Relaxed surfaces of CdHgLi4Sn2S8 (P-4)

Miller indices refer to the conventional cell with roughly a = 5.7 Å, c = 11.0 Å. A slab's termination, or an adsorbate's site, needn't be the most stable one. Unless it was free, the lattice is the bulk crystal's, which may come from another functional.

A (112) slab (4 Cd, 4 Hg, 16 Li, 32 S and 8 Sn atoms), relaxed in r2SCAN+rVV10 with the first 16 atoms held:
64
Lattice="8.027 0 0 0 13.7733 0 0 0 27.4347" pbc="T T F"
S 2.088 3.269 13.722
S 8.001 6.797 13.716
S 2.101 10.141 13.716
S 8.004 13.704 13.713
S 5.939 3.238 13.764
S 4.039 6.703 13.847
S 5.926 10.115 13.753
S 4.036 13.594 13.867
Li 2.007 0.979 14.581
Sn 6.02 0.978 14.58
Cd 0 4.417 14.577
Li 4.013 4.417 14.577
Li 2.007 7.855 14.573
Sn 6.02 7.857 14.575
Hg 0 11.304 14.577
Li 4.013 11.304 14.577
S 5.918 1.122 7.097
S 4.032 4.708 7.135
S 7.976 4.803 7.131
S 5.924 8.03 7.116
S 4.034 11.595 7.132
S 7.992 11.655 7.134
Li 4.202 2.532 7.976
Sn 5.933 5.794 7.995
Li 4.193 9.417 7.973
Sn 5.956 12.655 7.976
Hg 7.498 2.642 8.189
Li 2.036 5.361 8.173
Cd 7.532 9.506 8.217
Li 2.041 12.294 8.158
S 3.963 2.26 10.376
S 6.09 5.621 10.428
S 3.96 9.127 10.373
S 6.129 12.473 10.412
S 0.047 2.141 10.592
S 1.92 5.592 10.558
S 0.057 9.027 10.592
S 1.928 12.482 10.556
Sn 2.02 3.322 11.324
Li 6 3.328 11.309
Li 7.984 6.732 11.314
Cd 4.046 6.76 11.314
Sn 2.031 10.215 11.317
Li 5.998 10.195 11.319
Hg 4.105 13.646 11.308
Li 7.998 13.624 11.312
S 1.807 0.882 16.964
S 6.048 0.962 17.014
S 3.985 4.538 16.969
S 1.752 7.676 16.975
S 5.975 7.895 16.991
S 4.018 11.486 16.988
S 0.005 4.394 17.1
S 0.072 11.263 17.118
Hg 3.662 9.106 17.234
Cd 3.855 2.131 17.349
Li 6.022 5.572 17.686
Li 6.101 12.408 17.726
Li 0.001 2.147 17.81
Li 7.984 8.998 17.774
Sn 1.988 5.463 18.106
Sn 1.995 12.458 18.092
S 2.045 5.397 20.344
S 2.022 12.504 20.332

A (001) slab (2 Cd, 2 Hg, 8 Li, 16 S and 4 Sn atoms), relaxed in r2SCAN+rVV10 with the first 12 atoms held:
32
Lattice="8.027 0 0 0 8.027 0 0 0 25.5725" pbc="T T F"
S 4.039 1.926 11.354
S 8.001 2.088 11.354
S 0.026 5.939 11.354
S 3.988 6.101 11.354
Cd 0 0 12.786
Li 4.013 0 12.786
Li 0 4.013 12.786
Cd 4.013 4.013 12.786
S 2.088 0.026 14.218
S 1.926 3.988 14.218
S 6.101 4.039 14.218
S 5.939 8.001 14.218
Li 0 0 7.214
Hg 4.013 0 8.397
S 2.048 4.03 8.44
S 5.979 3.997 8.44
S 6.29 0.099 8.738
S 1.737 7.928 8.738
Li 1.965 2.206 9.962
Sn 6.042 2.325 10.003
Sn 1.985 5.702 10.003
Li 6.062 5.821 9.962
Li 6.008 1.924 15.623
Sn 2.204 1.974 15.583
Li 2.019 6.103 15.623
Sn 5.823 6.053 15.583
S 0.193 1.717 17.001
S 4.053 1.906 17.032
S 3.974 6.121 17.032
S 7.834 6.31 17.001
Hg 0 4.013 17.165
Li 4.013 4.013 17.83

A (100) slab (2 Cd, 2 Hg, 8 Li, 16 S and 4 Sn atoms), relaxed in r2SCAN+rVV10 with the first 12 atoms held:
32
Lattice="5.6759 0 0 0 11.1925 0 0 0 25.8216" pbc="T T F"
Li 2.838 0 11.486
Li 0 2.791 11.486
Hg 2.838 5.596 11.486
Sn 0 8.399 11.486
S 1.458 9.761 12.829
S 4.181 1.432 12.866
S 1.368 4.15 12.988
S 4.34 7.043 12.956
Cd 0 0 14.324
Sn 2.838 2.793 14.324
Li 0 5.596 14.324
Li 2.838 8.401 14.324
S 3.821 1.26 7.139
S 1.602 4.489 7.191
Sn 2.729 2.93 8.454
Li 0.104 5.261 8.716
Cd 5.351 0.665 8.872
Li 2.822 8.387 8.916
S 4.257 4.072 10.026
S 1.255 7.013 9.973
S 1.536 1.518 10.143
S 4.301 9.779 10.066
S 4.111 4.248 15.719
S 1.26 7.148 15.656
S 1.519 1.424 15.819
S 4.244 9.733 15.827
Li 0.103 3.048 16.749
Hg 3.01 6.599 17.136
Li 2.693 10.943 17.116
Sn 0.085 8.567 17.359
S 4.752 6.802 18.673
S 1.397 9.903 18.685

A (112) slab (6 Cd, 6 Hg, 24 Li, 48 S and 12 Sn atoms), relaxed in r2SCAN+rVV10 with the first 28 atoms held:
96
Lattice="8.027 0 0 0 13.7733 0 0 0 33.9576" pbc="T T F"
S 5.939 3.238 13.764
S 4.039 6.703 13.847
S 5.926 10.115 13.753
S 4.036 13.594 13.867
Li 2.007 0.979 14.581
Sn 6.02 0.978 14.58
Cd 0 4.417 14.577
Li 4.013 4.417 14.577
Li 2.007 7.855 14.573
Sn 6.02 7.857 14.575
Hg 0 11.304 14.577
Li 4.013 11.304 14.577
S 1.926 0.899 17.025
S 6.101 0.93 16.983
S 3.988 4.458 16.977
S 1.912 7.776 17.014
S 6.115 7.802 16.977
S 3.991 11.365 16.974
S 0.026 4.364 17.108
S 0.023 11.255 17.128
Li 0 2.078 17.839
Cd 4.013 2.078 17.839
Sn 2.007 5.518 17.836
Li 6.02 5.516 17.835
Li 0 8.965 17.839
Hg 4.013 8.965 17.839
Sn 2.007 12.412 17.842
Li 6.02 12.414 17.843
S 5.908 1.112 7.098
S 4.027 4.693 7.141
S 7.971 4.792 7.135
S 5.914 8.016 7.12
S 4.031 11.578 7.134
S 7.985 11.644 7.133
Li 4.193 2.518 7.988
Sn 5.927 5.781 8
Li 4.186 9.404 7.984
Sn 5.95 12.645 7.977
Hg 7.489 2.63 8.19
Li 2.032 5.348 8.176
Cd 7.522 9.495 8.214
Li 2.037 12.278 8.154
S 3.96 2.245 10.387
S 6.088 5.61 10.432
S 3.952 9.116 10.384
S 6.13 12.462 10.413
S 0.041 2.129 10.595
S 1.918 5.575 10.562
S 0.048 9.014 10.591
S 1.926 12.469 10.55
Sn 2.016 3.306 11.33
Li 5.997 3.32 11.313
Cd 4.042 6.746 11.315
Li 7.986 6.72 11.315
Sn 2.019 10.205 11.321
Li 5.993 10.185 11.315
Hg 4.103 13.622 11.317
Li 8 13.611 11.312
S 2.089 3.254 13.731
S 8.001 6.797 13.716
S 2.102 10.129 13.721
S 8.004 13.703 13.713
S 7.97 1.954 20.194
S 2.11 5.428 20.245
S 7.824 8.808 20.238
S 2.069 12.327 20.239
S 6.066 5.372 20.33
S 5.829 12.261 20.314
S 4.122 1.901 20.378
S 3.976 8.82 20.356
Li 2.02 3.057 20.734
Li 1.884 9.965 20.7
Li 4.09 6.551 21.045
Sn 6.082 3.101 21.108
Sn 5.928 10 21.119
Cd 7.961 13.359 21.112
Li 3.951 13.432 21.414
Hg 0.064 6.515 21.467
S 1.751 10.028 23.008
S 1.73 3.012 23.058
S 6.04 3.179 23.534
S 4.113 6.698 23.477
S 5.891 10.047 23.535
Hg 3.711 4.273 23.565
S 7.887 13.407 23.632
S 0.276 6.539 24.015
Li 7.965 11.089 24.047
S 3.758 13.506 24.012
Li 6.154 7.753 24.228
Li 5.931 0.879 24.345
Sn 2.203 8.034 24.284
Sn 1.702 0.996 24.489
Cd 3.614 10.999 24.492
Li 0.241 3.815 24.804
S 3.017 9.164 26.202
S 0.933 2.024 26.406

A (001) slab (4 Cd, 4 Hg, 16 Li, 32 S and 8 Sn atoms), relaxed in r2SCAN+rVV10 with the first 36 atoms held:
64
Lattice="8.027 0 0 0 8.027 0 0 0 36.765" pbc="T T F"
Cd 0 0 12.786
Li 4.013 0 12.786
Li 0 4.013 12.786
Cd 4.013 4.013 12.786
S 2.088 0.026 14.218
S 1.926 3.988 14.218
S 6.101 4.039 14.218
S 5.939 8.001 14.218
Sn 2.007 2.007 15.58
Li 6.02 2.007 15.577
Li 2.007 6.02 15.577
Sn 6.02 6.02 15.58
S 0.023 1.912 16.936
S 3.991 2.101 16.936
S 4.036 5.926 16.936
S 8.004 6.115 16.936
Li 0 0 18.383
Hg 4.013 0 18.383
Hg 0 4.013 18.383
Li 4.013 4.013 18.383
S 6.115 0.023 19.829
S 2.101 4.036 19.829
S 5.926 3.991 19.829
S 1.912 8.004 19.829
Li 2.007 2.007 21.188
Sn 6.02 2.007 21.185
Sn 2.007 6.02 21.185
Li 6.02 6.02 21.188
S 4.039 1.926 22.547
S 8.001 2.088 22.547
S 0.026 5.939 22.547
S 3.988 6.101 22.547
Cd 0 0 23.979
Li 4.013 0 23.979
Li 0 4.013 23.979
Cd 4.013 4.013 23.979
Li 0 0 7.199
S 1.995 4.02 8.433
S 6.032 4.007 8.433
Hg 4.013 0 8.483
S 6.308 0.098 8.747
S 1.719 7.929 8.747
Li 2.041 2.211 9.97
Sn 6.172 2.334 9.991
Sn 1.855 5.693 9.991
Li 5.986 5.816 9.97
S 4.157 1.933 11.302
S 3.87 6.094 11.302
S 0.078 2.108 11.404
S 7.949 5.919 11.404
S 5.921 0.064 25.347
S 2.106 7.963 25.347
S 1.944 3.891 25.478
S 6.083 4.136 25.478
Sn 2.208 1.851 26.785
Li 5.996 1.974 26.801
Li 2.031 6.053 26.801
Sn 5.819 6.176 26.785
S 0.174 1.703 28.176
S 4.06 1.854 28.23
S 3.967 6.173 28.23
S 7.853 6.324 28.176
Hg 0 4.013 28.273
Li 4.013 4.013 28.897

A (100) slab (3 Cd, 3 Hg, 12 Li, 24 S and 6 Sn atoms), relaxed in r2SCAN+rVV10 with the first 20 atoms held:
48
Lattice="5.6759 0 0 0 11.1925 0 0 0 31.4976" pbc="T T F"
S 1.458 9.761 12.829
S 4.181 1.432 12.866
S 1.368 4.15 12.988
S 4.34 7.043 12.956
Cd 0 0 14.324
Sn 2.838 2.793 14.324
Li 0 5.596 14.324
Li 2.838 8.401 14.324
S 4.308 4.15 15.66
S 1.336 7.043 15.692
S 1.494 1.432 15.782
S 4.218 9.761 15.818
Li 2.838 0 17.162
Li 0 2.791 17.162
Hg 2.838 5.596 17.162
Sn 0 8.399 17.162
S 4.181 1.432 18.542
S 1.458 9.761 18.505
S 4.34 7.043 18.632
S 1.368 4.15 18.664
S 3.85 1.211 7.126
S 1.649 4.474 7.174
Sn 2.755 2.89 8.42
Li 0.168 5.271 8.707
Cd 5.375 0.639 8.877
Li 2.834 8.36 8.936
S 4.333 4.012 9.975
S 1.294 6.983 10.017
S 1.561 1.517 10.135
S 4.335 9.751 10.059
Hg 2.944 5.471 11.443
Li 2.85 11.163 11.441
Li 0.035 2.782 11.524
Sn 0.02 8.381 11.507
Sn 2.87 2.823 19.99
Li 5.611 5.523 20.045
Li 2.841 8.422 19.962
Cd 5.657 11.17 20.019
S 1.243 7.145 21.305
S 4.104 4.237 21.447
S 1.528 1.435 21.463
S 4.217 9.731 21.507
Li 0.116 3.023 22.442
Hg 2.979 6.629 22.81
Li 2.672 10.959 22.785
Sn 0.074 8.558 23.019
S 4.732 6.802 24.337
S 1.382 9.898 24.346
